Relaxed structures: AlAs0.375P0.625/In0.4375Al0.5625As0.4375P0.5625 on GaAs(001)

Each layer is strained to the substrate's lattice, and an alloy is one quasirandom cell.

A superlattice of the two layers (Al39As21In9P27), relaxed in r2SCAN:
96
Lattice="7.9917 0 0 0 7.9917 0 0 0 33.6799" pbc="T T T"
Al 4.056 0.001 0.63
Al 4.056 3.998 0.623
Al 7.93 4.019 0.633
Al 7.929 7.972 0.615
P 6 0.005 2.013
As 1.996 4.011 1.977
P 5.995 3.994 2.019
As 1.989 7.979 1.971
Al 6 1.999 3.337
Al 1.994 1.998 3.37
Al 1.961 5.996 3.411
Al 6.028 5.996 3.352
P 7.978 5.995 4.746
As 4.004 1.997 4.768
As 7.985 1.998 4.771
As 4.008 5.996 4.766
Al 7.989 4.048 6.13
Al 7.988 7.94 6.133
Al 3.999 3.999 6.181
Al 3.999 7.989 6.184
P 1.981 4.011 7.48
P 6.011 4.01 7.474
P 1.981 7.976 7.484
P 6.01 7.977 7.478
Al 1.947 1.999 8.79
Al 6.044 2 8.771
Al 1.993 5.992 8.831
Al 6 5.992 8.812
As 4.008 2.003 10.146
P 4.009 5.987 10.136
P 7.981 5.994 10.148
P 7.979 1.998 10.152
Al 4.039 4.049 11.521
Al 7.952 4 11.475
Al 4.04 7.938 11.497
Al 7.951 7.988 11.475
P 5.998 7.97 12.849
As 1.981 4.015 12.877
P 6.013 4.019 12.864
As 1.998 7.974 12.858
Al 5.984 1.994 14.15
Al 6.042 6.001 14.229
Al 2.016 1.992 14.253
Al 1.951 6.003 14.311
As 7.96 1.913 15.577
As 4.037 2.017 15.638
As 4.018 5.973 15.647
P 7.971 6.071 15.632
Al 4.027 7.99 17.026
Al 4.02 3.995 17.103
In 7.967 4.008 17.129
Al 7.959 7.967 17.051
As 2.018 0.078 18.406
P 2.121 3.922 18.496
As 5.97 7.972 18.51
P 5.869 4.012 18.576
Al 2.1 2.024 19.889
Al 5.91 2.035 19.885
Al 5.94 5.954 19.945
In 2.062 5.981 19.973
As 0.004 2.024 21.149
P 4.014 2.007 21.345
P 7.876 5.969 21.27
P 4.129 5.984 21.475
Al 4.071 0.03 22.72
Al 4.033 3.965 22.776
In 7.959 3.998 22.827
In 7.905 7.991 22.763
As 2.112 7.975 24.137
P 2.118 4.007 24.161
P 5.857 0.098 24.261
P 5.873 3.901 24.277
In 2.059 2.026 25.722
Al 5.925 1.996 25.674
In 5.898 5.998 25.728
In 2.1 5.959 25.761
As 7.873 1.921 27.132
As 4.119 2.021 27.311
As 7.988 6.061 27.263
P 4.009 5.965 27.42
Al 7.955 0.038 28.672
Al 4.025 7.969 28.671
In 7.951 3.947 28.766
Al 4.03 4.011 28.765
As 2 0.112 30.035
P 2.102 3.896 30.132
As 5.983 7.982 30.145
P 5.883 4.007 30.246
Al 5.924 2.023 31.545
Al 2.072 2.025 31.559
In 2.006 5.984 31.565
Al 5.981 5.971 31.58
As 7.98 2.01 32.895
P 4.012 1.993 32.963
P 4.1 6.001 33.014
P 7.884 5.986 32.987
